Relaxed structures from a DFT study of an adlayer of CHC on W(110)

They can include metastable forms and reference structures, such as a clean host or a free molecule. Learned potentials proposed many of the starting structures, and made any amorphous part.

A slab (C10H5W64), relaxed in rev-vdW-DF2 with the first 32 atoms held:
79
Lattice="10.9878 0 0 -3.6626 10.3594 0 0 0 25" pbc="T T F"
W 0 0 6
W 2.747 0 6
W 5.494 0 6
W 8.241 0 6
W -0.916 2.59 6
W 1.831 2.59 6
W 4.578 2.59 6
W 7.325 2.59 6
W -1.831 5.18 6
W 0.916 5.18 6
W 3.663 5.18 6
W 6.41 5.18 6
W -2.747 7.769 6
W 0 7.769 6
W 2.747 7.769 6
W 5.494 7.769 6
W 0.916 1.295 8.243
W 3.663 1.295 8.243
W 6.41 1.295 8.243
W 9.156 1.295 8.243
W 0 3.885 8.243
W 2.747 3.885 8.243
W 5.494 3.885 8.243
W 8.241 3.885 8.243
W -0.916 6.475 8.243
W 1.831 6.475 8.243
W 4.578 6.475 8.243
W 7.325 6.475 8.243
W -1.831 9.064 8.243
W 0.916 9.064 8.243
W 3.663 9.064 8.243
W 6.41 9.064 8.243
W 4.582 2.589 10.43
W 2.745 7.769 10.444
W 2.755 0.022 10.463
W -0.914 2.592 10.453
W 1.829 2.591 10.49
W 7.331 2.585 10.498
W -1.835 5.189 10.538
W 0.909 5.184 10.504
W 3.664 5.183 10.498
W 6.402 5.157 10.461
W -2.745 7.765 10.458
W -0.002 7.778 10.532
W 5.495 7.76 10.514
W -3.659 10.356 10.521
W 1.831 10.352 10.506
W 4.582 10.357 10.499
W 0.893 1.335 12.707
W 3.681 1.316 12.666
W 6.391 1.303 12.697
W 9.169 1.306 12.709
W 0.01 3.857 12.718
W 2.783 3.865 12.685
W 5.485 3.864 12.664
W 8.276 3.855 12.71
W 1.865 6.495 12.707
W 4.562 6.462 12.663
W 7.31 6.505 12.743
W 3.65 9.035 12.699
W -1.848 9.057 12.715
W 0.926 9.074 12.676
W 6.395 9.069 12.733
W -0.861 6.44 12.816
C 7.645 0.399 13.989
C 2.172 0.467 13.995
C 6.988 4.698 14.001
C 1.56 4.751 13.998
C -2.136 7.355 14.046
C 5.856 5.513 14.205
C -0.355 10.018 14.209
C 0.438 5.54 14.314
C 7.708 8.144 14.271
C 5.116 9.962 14.28
H 5.518 5.812 15.211
H -0.023 9.737 15.223
H 7.37 8.361 15.297
H 5.399 9.768 15.326
H 0.157 5.736 15.358

A slab (C10H5W64), relaxed in rev-vdW-DF2 with the first 32 atoms held:
79
Lattice="10.9878 0 0 -3.6626 10.3594 0 0 0 25" pbc="T T F"
W 0 0 6
W 2.747 0 6
W 5.494 0 6
W 8.241 0 6
W -0.916 2.59 6
W 1.831 2.59 6
W 4.578 2.59 6
W 7.325 2.59 6
W -1.831 5.18 6
W 0.916 5.18 6
W 3.663 5.18 6
W 6.41 5.18 6
W -2.747 7.769 6
W 0 7.769 6
W 2.747 7.769 6
W 5.494 7.769 6
W 0.916 1.295 8.243
W 3.663 1.295 8.243
W 6.41 1.295 8.243
W 9.156 1.295 8.243
W 0 3.885 8.243
W 2.747 3.885 8.243
W 5.494 3.885 8.243
W 8.241 3.885 8.243
W -0.916 6.475 8.243
W 1.831 6.475 8.243
W 4.578 6.475 8.243
W 7.325 6.475 8.243
W -1.831 9.064 8.243
W 0.916 9.064 8.243
W 3.663 9.064 8.243
W 6.41 9.064 8.243
W 7.328 2.587 10.446
W 0.004 7.768 10.446
W 5.496 7.768 10.422
W 2.739 0.001 10.532
W 5.488 0.004 10.501
W 8.239 0.003 10.495
W -0.909 2.587 10.526
W 1.834 2.588 10.459
W 4.575 2.597 10.532
W -1.827 5.177 10.495
W 0.92 5.174 10.526
W 3.672 5.199 10.462
W 6.412 5.175 10.511
W -2.742 7.768 10.511
W 2.744 7.771 10.495
W 7.31 10.343 10.463
W 0.929 1.297 12.718
W 6.432 1.309 12.709
W 9.104 1.32 12.699
W 2.748 3.869 12.718
W 5.498 3.893 12.689
W 8.222 3.877 12.701
W -0.916 6.493 12.702
W 1.79 6.514 12.699
W 4.601 6.489 12.66
W 7.324 6.475 12.686
W 0.908 9.036 12.709
W 3.708 9.031 12.671
W 6.404 9.038 12.661
W -1.839 9.056 12.69
W 3.719 1.254 12.816
W 0.021 3.87 12.792
C 10.347 0.386 13.984
C 2.445 2.155 14.05
C -1.298 4.801 14.006
C 3.085 5.654 13.983
C 2.461 9.913 13.975
C 4.221 4.85 14.212
C -3.166 9.943 14.213
C 5.007 0.344 14.312
C 1.313 2.956 14.288
C 8.557 5.603 14.256
H 4.547 4.573 15.23
H -2.796 9.73 15.232
H 0.991 3.182 15.318
H 8.23 5.834 15.284
H 4.738 0.533 15.36

A slab (C10H5W64), relaxed in rev-vdW-DF2 with the first 32 atoms held:
79
Lattice="10.9878 0 0 -3.6626 10.3594 0 0 0 25" pbc="T T F"
W 0 0 6
W 2.747 0 6
W 5.494 0 6
W 8.241 0 6
W -0.916 2.59 6
W 1.831 2.59 6
W 4.578 2.59 6
W 7.325 2.59 6
W -1.831 5.18 6
W 0.916 5.18 6
W 3.663 5.18 6
W 6.41 5.18 6
W -2.747 7.769 6
W 0 7.769 6
W 2.747 7.769 6
W 5.494 7.769 6
W 0.916 1.295 8.243
W 3.663 1.295 8.243
W 6.41 1.295 8.243
W 9.156 1.295 8.243
W 0 3.885 8.243
W 2.747 3.885 8.243
W 5.494 3.885 8.243
W 8.241 3.885 8.243
W -0.916 6.475 8.243
W 1.831 6.475 8.243
W 4.578 6.475 8.243
W 7.325 6.475 8.243
W -1.831 9.064 8.243
W 0.916 9.064 8.243
W 3.663 9.064 8.243
W 6.41 9.064 8.243
W 2.745 0.001 10.425
W 8.239 0.004 10.447
W 0.911 5.18 10.447
W 1.832 2.595 10.498
W 4.572 2.571 10.462
W 7.318 2.596 10.537
W 10.067 2.593 10.507
W 3.665 5.172 10.518
W 6.41 5.179 10.464
W 9.148 5.184 10.537
W -2.731 7.781 10.462
W 0.01 7.768 10.503
W 2.753 7.765 10.496
W 5.503 7.769 10.518
W 1.836 10.35 10.503
W 7.32 10.357 10.498
W 0.952 1.269 12.698
W 3.659 1.27 12.657
W 6.439 1.271 12.724
W 9.169 1.254 12.717
W 0.043 3.886 12.717
W 2.719 3.883 12.652
W 5.481 3.912 12.749
W 1.819 6.449 12.701
W -0.883 6.455 12.724
W 7.295 6.478 12.749
W -1.809 9.076 12.657
W 0.898 9.077 12.654
W 3.682 9.085 12.701
W 6.402 9.092 12.653
W 8.3 3.843 12.804
W 4.581 6.473 12.77
C -0.274 2.136 14.012
C 5.151 2.099 14.015
C -2.093 7.393 14.015
C 3.28 7.393 14.005
C 7.041 4.733 14.053
C 4.018 2.916 14.196
C 2.143 8.197 14.223
C 7.747 8.189 14.196
C 9.591 2.93 14.307
C 5.914 5.531 14.285
H 3.664 3.228 15.192
H 1.794 8.444 15.239
H 7.335 8.419 15.192
H 9.295 3.139 15.343
H 5.566 5.778 15.298

A slab (C12H6W64), relaxed in rev-vdW-DF2 with the first 32 atoms held:
82
Lattice="10.9878 0 0 -3.6626 10.3594 0 0 0 25" pbc="T T F"
W 0 0 6
W 2.747 0 6
W 5.494 0 6
W 8.241 0 6
W -0.916 2.59 6
W 1.831 2.59 6
W 4.578 2.59 6
W 7.325 2.59 6
W -1.831 5.18 6
W 0.916 5.18 6
W 3.663 5.18 6
W 6.41 5.18 6
W -2.747 7.769 6
W 0 7.769 6
W 2.747 7.769 6
W 5.494 7.769 6
W 0.916 1.295 8.243
W 3.663 1.295 8.243
W 6.41 1.295 8.243
W 9.156 1.295 8.243
W 0 3.885 8.243
W 2.747 3.885 8.243
W 5.494 3.885 8.243
W 8.241 3.885 8.243
W -0.916 6.475 8.243
W 1.831 6.475 8.243
W 4.578 6.475 8.243
W 7.325 6.475 8.243
W -1.831 9.064 8.243
W 0.916 9.064 8.243
W 3.663 9.064 8.243
W 6.41 9.064 8.243
W -1.831 5.181 10.424
W 3.662 5.178 10.424
W 8.241 0 10.549
W 10.986 0.001 10.463
W -0.901 2.59 10.52
W 1.853 2.6 10.467
W 4.589 2.58 10.515
W 7.341 2.606 10.471
W 0.916 5.18 10.504
W 6.41 5.18 10.482
W -0.021 7.759 10.467
W 2.733 7.77 10.52
W 5.478 7.753 10.471
W 8.23 7.78 10.515
W 1.833 10.358 10.464
W 2.747 0 10.553
W 0.904 1.299 12.728
W 6.408 1.28 12.734
W 0.007 3.898 12.67
W 2.751 3.901 12.665
W 5.447 3.931 12.677
W 8.246 3.909 12.669
W 7.372 6.428 12.677
W -0.919 6.458 12.665
W 1.825 6.461 12.67
W 4.573 6.45 12.669
W 0.928 9.061 12.728
W 6.411 9.079 12.734
W 3.707 1.295 12.796
W 9.121 1.367 12.795
W 3.698 8.992 12.795
W -1.876 9.065 12.796
C 10.37 0.443 14.048
C 2.422 2.243 14.019
C 6.698 3.101 13.991
C 6.121 7.258 13.991
C -0.591 8.117 14.019
C 2.449 9.916 14.048
C 1.285 3.043 14.228
C 0.546 7.316 14.228
C 4.982 0.357 14.299
C 7.823 2.311 14.287
C 4.996 8.049 14.287
C -3.151 10.002 14.299
H 0.905 3.266 15.241
H 0.926 7.093 15.241
H 4.659 0.574 15.33
H 8.106 2.078 15.323
H 4.713 8.281 15.324
H -2.827 9.786 15.33

A slab (C12H6W64), relaxed in rev-vdW-DF2 with the first 32 atoms held:
82
Lattice="10.9878 0 0 -3.6626 10.3594 0 0 0 25" pbc="T T F"
W 0 0 6
W 2.747 0 6
W 5.494 0 6
W 8.241 0 6
W -0.916 2.59 6
W 1.831 2.59 6
W 4.578 2.59 6
W 7.325 2.59 6
W -1.831 5.18 6
W 0.916 5.18 6
W 3.663 5.18 6
W 6.41 5.18 6
W -2.747 7.769 6
W 0 7.769 6
W 2.747 7.769 6
W 5.494 7.769 6
W 0.916 1.295 8.243
W 3.663 1.295 8.243
W 6.41 1.295 8.243
W 9.156 1.295 8.243
W 0 3.885 8.243
W 2.747 3.885 8.243
W 5.494 3.885 8.243
W 8.241 3.885 8.243
W -0.916 6.475 8.243
W 1.831 6.475 8.243
W 4.578 6.475 8.243
W 7.325 6.475 8.243
W -1.831 9.064 8.243
W 0.916 9.064 8.243
W 3.663 9.064 8.243
W 6.41 9.064 8.243
W -0.912 2.591 10.431
W 4.582 2.59 10.43
W 2.764 0.016 10.468
W 8.257 0.016 10.468
W 1.835 2.586 10.483
W 7.328 2.586 10.484
W 0.897 5.165 10.472
W 3.649 5.189 10.522
W 6.39 5.165 10.472
W 9.143 5.189 10.522
W 0 7.769 10.54
W 2.747 7.763 10.463
W 5.494 7.769 10.54
W 8.241 7.763 10.463
W -3.648 10.35 10.517
W 1.845 10.35 10.517
W 0.901 1.329 12.693
W 3.68 1.308 12.671
W 6.395 1.329 12.693
W 9.174 1.308 12.671
W 0.008 3.855 12.679
W 2.788 3.85 12.681
W 5.501 3.856 12.679
W 8.282 3.85 12.681
W -1.833 9.05 12.727
W 3.66 9.049 12.727
W 0.921 9.099 12.725
W 6.415 9.099 12.725
W -0.892 6.411 12.785
W 4.601 6.411 12.785
W 1.819 6.499 12.767
W 7.312 6.499 12.767
C 2.161 0.476 13.999
C 7.655 0.476 13.999
C 1.548 4.66 14.012
C 7.043 4.66 14.012
C -2.126 7.351 14.05
C 3.368 7.352 14.051
C 0.426 5.459 14.285
C 5.921 5.46 14.285
C 2.22 8.144 14.27
C 7.714 8.143 14.27
C -0.369 10.035 14.26
C 5.125 10.035 14.26
H 0.132 5.714 15.312
H 5.626 5.715 15.312
H 1.87 8.358 15.293
H 7.365 8.358 15.293
H -0.081 9.801 15.298
H 5.413 9.802 15.298

A slab (C12H6W64), relaxed in rev-vdW-DF2 with the first 32 atoms held:
82
Lattice="10.9878 0 0 -3.6626 10.3594 0 0 0 25" pbc="T T F"
W 0 0 6
W 2.747 0 6
W 5.494 0 6
W 8.241 0 6
W -0.916 2.59 6
W 1.831 2.59 6
W 4.578 2.59 6
W 7.325 2.59 6
W -1.831 5.18 6
W 0.916 5.18 6
W 3.663 5.18 6
W 6.41 5.18 6
W -2.747 7.769 6
W 0 7.769 6
W 2.747 7.769 6
W 5.494 7.769 6
W 0.916 1.295 8.243
W 3.663 1.295 8.243
W 6.41 1.295 8.243
W 9.156 1.295 8.243
W 0 3.885 8.243
W 2.747 3.885 8.243
W 5.494 3.885 8.243
W 8.241 3.885 8.243
W -0.916 6.475 8.243
W 1.831 6.475 8.243
W 4.578 6.475 8.243
W 7.325 6.475 8.243
W -1.831 9.064 8.243
W 0.916 9.064 8.243
W 3.663 9.064 8.243
W 6.41 9.064 8.243
W 0 0.001 10.426
W -1.828 5.178 10.428
W 8.233 0.013 10.522
W 1.822 2.571 10.47
W 4.576 2.592 10.536
W 7.329 2.616 10.466
W 10.067 2.587 10.498
W 0.93 5.17 10.526
W 3.658 5.178 10.468
W 6.397 5.19 10.512
W -0.011 7.747 10.472
W 5.5 7.79 10.471
W 8.239 7.769 10.479
W -0.905 10.353 10.511
W 1.836 10.356 10.46
W 2.747 7.774 10.554
W 0.904 1.285 12.666
W 3.649 1.275 12.724
W 6.398 1.29 12.723
W 9.172 1.3 12.659
W -0.03 3.895 12.705
W 8.252 3.901 12.669
W -0.949 6.472 12.68
W 4.567 6.472 12.734
W 7.38 6.457 12.674
W -1.887 9.089 12.68
W 0.916 9.087 12.733
W 6.426 9.08 12.67
W 2.772 3.879 12.768
W 5.491 3.926 12.776
W 1.751 6.484 12.789
W 3.732 9.062 12.804
C 1.158 2.974 14.021
C 6.795 3.029 14.015
C 6.18 7.357 13.995
C -0.69 8.202 14.003
C 2.424 9.946 14.044
C 3.037 5.634 14.052
C 7.928 2.22 14.212
C 4.948 0.392 14.276
C 2.299 2.182 14.258
C 4.162 4.827 14.295
C 0.432 7.406 14.284
C 5.059 8.154 14.292
H 8.276 1.932 15.22
H 4.639 0.621 15.31
H 2.644 1.983 15.284
H 4.48 4.569 15.315
H 0.758 7.21 15.315
H 4.751 8.343 15.331

A slab (C12H6W64), relaxed in rev-vdW-DF2 with the first 32 atoms held:
82
Lattice="10.9878 0 0 -3.6626 10.3594 0 0 0 25" pbc="T T F"
W 0 0 6
W 2.747 0 6
W 5.494 0 6
W 8.241 0 6
W -0.916 2.59 6
W 1.831 2.59 6
W 4.578 2.59 6
W 7.325 2.59 6
W -1.831 5.18 6
W 0.916 5.18 6
W 3.663 5.18 6
W 6.41 5.18 6
W -2.747 7.769 6
W 0 7.769 6
W 2.747 7.769 6
W 5.494 7.769 6
W 0.916 1.295 8.243
W 3.663 1.295 8.243
W 6.41 1.295 8.243
W 9.156 1.295 8.243
W 0 3.885 8.243
W 2.747 3.885 8.243
W 5.494 3.885 8.243
W 8.241 3.885 8.243
W -0.916 6.475 8.243
W 1.831 6.475 8.243
W 4.578 6.475 8.243
W 7.325 6.475 8.243
W -1.831 9.064 8.243
W 0.916 9.064 8.243
W 3.663 9.064 8.243
W 6.41 9.064 8.243
W 2.75 -0.001 10.429
W 8.241 0.004 10.424
W 1.818 2.597 10.519
W 4.563 2.574 10.472
W 7.313 2.6 10.523
W 10.054 2.577 10.472
W 0.914 5.173 10.468
W 3.663 5.178 10.537
W 6.411 5.177 10.464
W -2.724 7.779 10.465
W 0.019 7.759 10.519
W 2.764 7.784 10.467
W 5.51 7.768 10.509
W -3.66 10.354 10.49
W 1.835 10.353 10.485
W 9.154 5.181 10.557
W 6.41 9.091 12.644
W 0.954 1.261 12.692
W 3.678 1.258 12.678
W 6.46 1.258 12.683
W 9.171 1.264 12.672
W 1.847 6.456 12.73
W 4.577 6.517 12.719
W -1.811 9.078 12.668
W 0.899 9.1 12.685
W 3.687 9.074 12.664
W 2.778 3.809 12.773
W 8.268 3.827 12.785
W 0.002 3.893 12.778
W 5.484 3.912 12.76
W -0.878 6.479 12.781
W 7.293 6.488 12.752
C -0.286 2.05 14.03
C 5.22 2.07 14.009
C -2.14 7.424 14.022
C 2.172 8.249 13.989
C 1.567 4.737 14.055
C 7.033 4.754 14.053
C 7.703 8.217 14.203
C 4.097 2.864 14.279
C 9.583 2.855 14.284
C 0.432 5.532 14.289
C 5.891 5.544 14.272
C 3.305 7.451 14.266
H 7.287 8.447 15.199
H 3.796 3.122 15.303
H 9.273 3.12 15.304
H 0.082 5.759 15.306
H 5.537 5.777 15.288
H 3.578 7.225 15.311

A slab (C14H7W64), relaxed in rev-vdW-DF2 with the first 32 atoms held:
85
Lattice="10.9878 0 0 -3.6626 10.3594 0 0 0 25" pbc="T T F"
W 0 0 6
W 2.747 0 6
W 5.494 0 6
W 8.241 0 6
W -0.916 2.59 6
W 1.831 2.59 6
W 4.578 2.59 6
W 7.325 2.59 6
W -1.831 5.18 6
W 0.916 5.18 6
W 3.663 5.18 6
W 6.41 5.18 6
W -2.747 7.769 6
W 0 7.769 6
W 2.747 7.769 6
W 5.494 7.769 6
W 0.916 1.295 8.243
W 3.663 1.295 8.243
W 6.41 1.295 8.243
W 9.156 1.295 8.243
W 0 3.885 8.243
W 2.747 3.885 8.243
W 5.494 3.885 8.243
W 8.241 3.885 8.243
W -0.916 6.475 8.243
W 1.831 6.475 8.243
W 4.578 6.475 8.243
W 7.325 6.475 8.243
W -1.831 9.064 8.243
W 0.916 9.064 8.243
W 3.663 9.064 8.243
W 6.41 9.064 8.243
W 7.327 2.588 10.439
W -1.827 5.178 10.441
W 3.663 5.179 10.423
W -0.01 7.777 10.438
W 1.834 10.356 10.441
W 2.744 0.002 10.543
W 10.986 0.001 10.462
W -0.911 2.589 10.543
W 1.847 2.605 10.47
W 4.589 2.581 10.504
W 0.914 5.191 10.516
W 6.422 5.172 10.504
W 5.485 7.75 10.47
W 2.735 7.767 10.516
W 8.238 7.772 10.543
W 4.581 10.356 10.543
W 0.907 1.285 12.739
W 6.414 1.291 12.707
W 2.768 3.888 12.67
W 5.433 3.928 12.672
W 8.246 3.881 12.707
W -0.904 6.474 12.701
W 1.84 6.468 12.66
W 4.582 6.453 12.671
W 0.92 9.053 12.701
W 6.416 9.076 12.739
W 3.716 1.288 12.761
W 9.105 1.331 12.782
W 0.076 3.875 12.774
W 7.349 6.427 12.761
W 3.697 8.996 12.774
W -1.87 9.091 12.788
C 10.369 0.438 14.049
C 2.476 2.204 14.018
C 6.649 3.067 14.003
C -1.202 4.741 14.025
C 6.072 7.29 14.018
C -0.572 8.174 14.031
C 2.455 9.912 14.025
C 0.565 7.37 14.209
C 4.994 0.349 14.265
C 7.776 2.271 14.273
C 1.357 2.995 14.299
C 8.66 5.534 14.265
C 4.954 8.082 14.299
C -3.152 9.998 14.313
H 0.952 7.096 15.208
H 4.655 0.581 15.286
H 8.093 2.046 15.302
H 1.033 3.189 15.332
H 8.329 5.777 15.286
H 4.663 8.322 15.331
H -2.84 9.778 15.346

A slab (C14H7W64), relaxed in rev-vdW-DF2 with the first 32 atoms held:
85
Lattice="10.9878 0 0 -3.6626 10.3594 0 0 0 25" pbc="T T F"
W 0 0 6
W 2.747 0 6
W 5.494 0 6
W 8.241 0 6
W -0.916 2.59 6
W 1.831 2.59 6
W 4.578 2.59 6
W 7.325 2.59 6
W -1.831 5.18 6
W 0.916 5.18 6
W 3.663 5.18 6
W 6.41 5.18 6
W -2.747 7.769 6
W 0 7.769 6
W 2.747 7.769 6
W 5.494 7.769 6
W 0.916 1.295 8.243
W 3.663 1.295 8.243
W 6.41 1.295 8.243
W 9.156 1.295 8.243
W 0 3.885 8.243
W 2.747 3.885 8.243
W 5.494 3.885 8.243
W 8.241 3.885 8.243
W -0.916 6.475 8.243
W 1.831 6.475 8.243
W 4.578 6.475 8.243
W 7.325 6.475 8.243
W -1.831 9.064 8.243
W 0.916 9.064 8.243
W 3.663 9.064 8.243
W 6.41 9.064 8.243
W 1.838 2.588 10.443
W 7.324 2.591 10.425
W 3.662 5.18 10.442
W 5.497 7.764 10.443
W -3.657 10.355 10.441
W 5.511 0.017 10.471
W -0.902 2.578 10.499
W 4.569 2.596 10.52
W 0.915 5.18 10.527
W 6.4 5.186 10.52
W 9.146 5.158 10.471
W -2.739 7.765 10.546
W -0.002 7.771 10.46
W 2.747 7.77 10.527
W -0.909 10.353 10.546
W 4.594 10.351 10.499
W 0.926 1.289 12.707
W 6.444 1.289 12.677
W 9.107 1.33 12.668
W 0.02 3.836 12.743
W 2.733 3.895 12.725
W 5.535 3.856 12.695
W 8.258 3.854 12.677
W -0.886 6.476 12.734
W 1.83 6.476 12.714
W 4.564 6.485 12.725
W 0.924 9.036 12.734
W 3.715 9.062 12.743
W 6.418 9.057 12.707
W 3.737 1.281 12.774
W 7.363 6.409 12.773
W -1.868 9.09 12.791
C 10.323 0.47 14.006
C 2.466 2.135 14.032
C -1.242 4.701 14.017
C 4.335 4.704 14.038
C 6.134 7.322 14.032
C -0.58 8.18 14.044
C 2.479 9.963 14.018
C 3.203 5.504 14.249
C 5.018 0.391 14.292
C 1.345 2.937 14.262
C 8.63 5.498 14.292
C 0.559 7.374 14.284
C 5.005 8.112 14.262
C -3.2 10.032 14.274
H 4.687 0.586 15.322
H 1.008 3.202 15.274
H 8.335 5.745 15.322
H 2.842 5.759 15.256
H 0.865 7.158 15.324
H 4.642 8.342 15.274
H -2.883 9.807 15.303

A slab (C14H7W64), relaxed in rev-vdW-DF2 with the first 32 atoms held:
85
Lattice="10.9878 0 0 -3.6626 10.3594 0 0 0 25" pbc="T T F"
W 0 0 6
W 2.747 0 6
W 5.494 0 6
W 8.241 0 6
W -0.916 2.59 6
W 1.831 2.59 6
W 4.578 2.59 6
W 7.325 2.59 6
W -1.831 5.18 6
W 0.916 5.18 6
W 3.663 5.18 6
W 6.41 5.18 6
W -2.747 7.769 6
W 0 7.769 6
W 2.747 7.769 6
W 5.494 7.769 6
W 0.916 1.295 8.243
W 3.663 1.295 8.243
W 6.41 1.295 8.243
W 9.156 1.295 8.243
W 0 3.885 8.243
W 2.747 3.885 8.243
W 5.494 3.885 8.243
W 8.241 3.885 8.243
W -0.916 6.475 8.243
W 1.831 6.475 8.243
W 4.578 6.475 8.243
W 7.325 6.475 8.243
W -1.831 9.064 8.243
W 0.916 9.064 8.243
W 3.663 9.064 8.243
W 6.41 9.064 8.243
W 1.837 2.592 10.444
W 7.328 2.588 10.424
W 3.658 5.183 10.443
W 5.494 7.764 10.444
W -3.659 10.357 10.438
W 5.508 0.014 10.47
W -0.9 2.575 10.505
W 4.571 2.597 10.514
W 0.91 5.183 10.543
W 6.4 5.184 10.514
W 9.148 5.162 10.47
W -2.742 7.765 10.533
W 0.003 7.767 10.466
W 2.742 7.774 10.543
W 4.598 10.349 10.505
W -0.909 10.357 10.533
W 0.931 1.278 12.702
W 6.449 1.288 12.674
W 9.117 1.323 12.68
W 0.025 3.842 12.746
W 5.548 3.847 12.682
W 8.26 3.85 12.674
W 2.748 3.88 12.731
W 4.583 6.475 12.731
W -1.846 9.075 12.714
W 3.711 9.056 12.746
W 6.431 9.056 12.702
W 3.732 1.288 12.754
W 1.869 6.448 12.761
W 7.355 6.412 12.754
W -0.924 6.49 12.765
W 0.898 9.067 12.765
C 10.357 0.446 14.003
C 2.467 2.124 14.034
C -1.243 4.683 14.025
C 4.367 4.682 14.04
C 6.145 7.326 14.034
C 2.496 9.971 14.025
C 0.622 7.33 14.059
C 5.033 0.399 14.283
C 1.346 2.926 14.257
C 3.242 5.478 14.265
C 8.627 5.481 14.282
C -0.512 8.132 14.272
C 5.015 8.115 14.257
C -3.157 10.002 14.252
H 4.678 0.6 15.302
H 0.997 3.191 15.265
H 2.873 5.738 15.265
H 8.319 5.749 15.302
H -0.866 8.382 15.284
H 4.649 8.356 15.265
H -2.847 9.782 15.289

A slab (C14H7W64), relaxed in rev-vdW-DF2 with the first 32 atoms held:
85
Lattice="10.9878 0 0 -3.6626 10.3594 0 0 0 25" pbc="T T F"
W 0 0 6
W 2.747 0 6
W 5.494 0 6
W 8.241 0 6
W -0.916 2.59 6
W 1.831 2.59 6
W 4.578 2.59 6
W 7.325 2.59 6
W -1.831 5.18 6
W 0.916 5.18 6
W 3.663 5.18 6
W 6.41 5.18 6
W -2.747 7.769 6
W 0 7.769 6
W 2.747 7.769 6
W 5.494 7.769 6
W 0.916 1.295 8.243
W 3.663 1.295 8.243
W 6.41 1.295 8.243
W 9.156 1.295 8.243
W 0 3.885 8.243
W 2.747 3.885 8.243
W 5.494 3.885 8.243
W 8.241 3.885 8.243
W -0.916 6.475 8.243
W 1.831 6.475 8.243
W 4.578 6.475 8.243
W 7.325 6.475 8.243
W -1.831 9.064 8.243
W 0.916 9.064 8.243
W 3.663 9.064 8.243
W 6.41 9.064 8.243
W 10.98 0.004 10.433
W 1.83 2.597 10.442
W 3.659 5.183 10.446
W 5.501 7.758 10.44
W 1.832 10.357 10.424
W 2.736 0.009 10.498
W -0.915 2.587 10.547
W 4.573 2.598 10.496
W 7.316 2.573 10.468
W -1.823 5.181 10.468
W 6.415 5.172 10.537
W -2.743 7.765 10.523
W 0.014 7.787 10.47
W 2.761 7.766 10.527
W 4.585 10.345 10.519
W 0.912 5.189 10.57
W 0.917 1.275 12.704
W 3.719 1.26 12.668
W 6.396 1.283 12.673
W 2.767 3.881 12.713
W 8.25 3.88 12.734
W 4.584 6.468 12.704
W -1.835 9.096 12.691
W 0.918 9.09 12.674
W 3.65 9.071 12.657
W 6.421 9.059 12.694
W 9.093 1.294 12.783
W 0.061 3.848 12.782
W 5.455 3.872 12.758
W 7.353 6.441 12.763
W -0.944 6.489 12.771
W 1.827 6.526 12.864
C 10.393 0.413 14.021
C 2.51 2.097 14.012
C 6.699 2.956 14.018
C 3.095 5.584 14.044
C 6.078 7.362 14.025
C 0.559 7.476 14.048
C -1.206 4.723 14.051
C 4.944 8.171 14.193
C -3.124 9.973 14.249
C 7.819 2.169 14.31
C 1.385 2.893 14.266
C 4.217 4.787 14.283
C 8.66 5.526 14.299
C -0.581 8.255 14.27
H 4.549 8.449 15.188
H 8.133 1.982 15.349
H 1.047 3.122 15.288
H 4.551 4.562 15.307
H 8.335 5.782 15.318
H -0.932 8.449 15.296
H -2.806 9.739 15.279

A slab (C16H8W64), relaxed in rev-vdW-DF2 with the first 32 atoms held:
88
Lattice="10.9878 0 0 -3.6626 10.3594 0 0 0 25" pbc="T T F"
W 0 0 6
W 2.747 0 6
W 5.494 0 6
W 8.241 0 6
W -0.916 2.59 6
W 1.831 2.59 6
W 4.578 2.59 6
W 7.325 2.59 6
W -1.831 5.18 6
W 0.916 5.18 6
W 3.663 5.18 6
W 6.41 5.18 6
W -2.747 7.769 6
W 0 7.769 6
W 2.747 7.769 6
W 5.494 7.769 6
W 0.916 1.295 8.243
W 3.663 1.295 8.243
W 6.41 1.295 8.243
W 9.156 1.295 8.243
W 0 3.885 8.243
W 2.747 3.885 8.243
W 5.494 3.885 8.243
W 8.241 3.885 8.243
W -0.916 6.475 8.243
W 1.831 6.475 8.243
W 4.578 6.475 8.243
W 7.325 6.475 8.243
W -1.831 9.064 8.243
W 0.916 9.064 8.243
W 3.663 9.064 8.243
W 6.41 9.064 8.243
W 10.984 0.003 10.439
W 1.835 2.587 10.438
W 7.321 2.593 10.439
W -1.827 5.177 10.438
W 3.659 5.183 10.439
W -0.004 7.772 10.439
W 5.498 7.767 10.438
W 1.835 10.357 10.438
W 2.747 0 10.533
W 8.241 0 10.533
W -0.916 2.59 10.533
W 4.578 2.59 10.533
W 0.916 5.18 10.533
W 6.41 5.18 10.533
W -2.747 7.769 10.533
W 2.747 7.77 10.533
W 0.916 1.296 12.708
W 6.409 1.294 12.708
W 2.746 3.884 12.708
W 8.241 3.886 12.708
W -0.916 6.474 12.708
W 4.579 6.476 12.708
W 0.916 9.065 12.708
W 6.409 9.064 12.708
W 3.71 1.261 12.756
W 9.108 1.329 12.755
W 0.048 3.851 12.756
W 5.446 3.919 12.756
W 7.373 6.441 12.756
W 1.784 6.509 12.755
W 3.71 9.031 12.756
W -1.879 9.098 12.756
C 10.36 0.444 14.025
C 2.458 2.147 14.026
C 6.698 3.034 14.025
C -1.205 4.737 14.025
C 3.035 5.623 14.024
C 6.121 7.327 14.026
C -0.627 8.213 14.025
C 2.458 9.916 14.025
C 4.998 0.35 14.278
C 7.82 2.24 14.276
C 1.335 2.94 14.278
C 4.157 4.83 14.277
C 8.661 5.53 14.278
C 0.495 7.42 14.276
C 4.998 8.12 14.277
C -3.168 10.009 14.277
H 4.666 0.585 15.3
H 8.153 2.003 15.298
H 1.003 3.176 15.299
H 4.489 4.595 15.299
H 8.33 5.766 15.3
H 0.829 7.184 15.297
H 4.665 8.356 15.299
H -2.836 9.773 15.299
